Relaxed structures: Cs2CaI4

Biaxial strain was applied to Cs2CaI4 in the (001) plane. Positive strain is tensile. Indices refer to the conventional cell of the ordered crystal (I4/mmm). The atoms and the rest of the lattice relaxed, so that the only stress is the imposed one.

Cs2CaI4 (I4/mmm), -0.8% biaxial strain in the (001) plane, relaxed in r2SCAN:
{"group": "I4/mmm", "cell": {"a": 6.081, "c": 19.375}, "sites": [["Ca", "2a", 0, 0, 0], ["Cs", "4e", 0, 0, 0.3596], ["I", "4c", 0, 0.5, 0], ["I", "4e", 0, 0, 0.1618]]}

Cs2CaI4 (I4/mmm), -0.8% biaxial strain in the (001) plane, relaxed in PBEsol:
{"group": "I4/mmm", "cell": {"a": 5.991, "c": 18.958}, "sites": [["Ca", "2a", 0, 0, 0], ["Cs", "4e", 0, 0, 0.3603], ["I", "4c", 0, 0.5, 0], ["I", "4e", 0, 0, 0.1625]]}

Cs2CaI4 (I4/mmm), +0.8% biaxial strain in the (001) plane, relaxed in r2SCAN:
{"group": "I4/mmm", "cell": {"a": 6.179, "c": 19.223}, "sites": [["Ca", "2a", 0, 0, 0], ["Cs", "4e", 0, 0, 0.3609], ["I", "4c", 0, 0.5, 0], ["I", "4e", 0, 0, 0.1621]]}

Cs2CaI4 (I4/mmm), +0.8% biaxial strain in the (001) plane, relaxed in PBEsol:
{"group": "I4/mmm", "cell": {"a": 6.088, "c": 18.812}, "sites": [["Ca", "2a", 0, 0, 0], ["Cs", "4e", 0, 0, 0.3617], ["I", "4c", 0, 0.5, 0], ["I", "4e", 0, 0, 0.1629]]}

Cs2CaI4 (I4/mmm), +1.6% biaxial strain in the (001) plane, relaxed in r2SCAN:
{"group": "I4/mmm", "cell": {"a": 6.228, "c": 19.148}, "sites": [["Ca", "2a", 0, 0, 0], ["Cs", "4e", 0, 0, 0.3616], ["I", "4c", 0, 0.5, 0], ["I", "4e", 0, 0, 0.1622]]}

Cs2CaI4 (I4/mmm), +1.6% biaxial strain in the (001) plane, relaxed in PBEsol:
{"group": "I4/mmm", "cell": {"a": 6.136, "c": 18.738}, "sites": [["Ca", "2a", 0, 0, 0], ["Cs", "4e", 0, 0, 0.3624], ["I", "4c", 0, 0.5, 0], ["I", "4e", 0, 0, 0.163]]}

Cs2CaI4 (I4/mmm), +1.6% biaxial strain in the (001) plane, other dimensions held, relaxed in r2SCAN:
{"group": "I4/mmm", "cell": {"a": 6.228, "c": 19.299}, "sites": [["Ca", "2a", 0, 0, 0], ["Cs", "4e", 0, 0, 0.3612], ["I", "4c", 0, 0.5, 0], ["I", "4e", 0, 0, 0.1615]]}

Cs2CaI4 (I4/mmm), +1.6% biaxial strain in the (001) plane, other dimensions held, relaxed in PBEsol:
{"group": "I4/mmm", "cell": {"a": 6.136, "c": 18.884}, "sites": [["Ca", "2a", 0, 0, 0], ["Cs", "4e", 0, 0, 0.3619], ["I", "4c", 0, 0.5, 0], ["I", "4e", 0, 0, 0.1623]]}
